Relaxed surfaces of MgSiBa (P4/nmm)

Miller indices refer to the conventional cell with roughly a = 4.6 Å, c = 7.9 Å. A slab's termination, or an adsorbate's site, needn't be the most stable one. Unless it was free, the lattice is the bulk crystal's, which may come from another functional.

A (001) slab (4 Ba, 4 Mg and 4 Si atoms), relaxed in r2SCAN:
12
Lattice="4.6509 0 0 0 4.6509 0 0 0 28.9925" pbc="T T F"
Ba 3.488 3.488 7.911
Si 1.163 1.163 8.99
Mg 3.488 1.163 10.569
Mg 1.163 3.488 10.569
Si 3.488 3.488 12.154
Ba 1.163 1.163 13.234
Ba 3.488 3.488 15.758
Si 1.163 1.163 16.839
Mg 3.488 1.163 18.424
Mg 1.163 3.488 18.424
Si 3.488 3.488 20.003
Ba 1.163 1.163 21.082
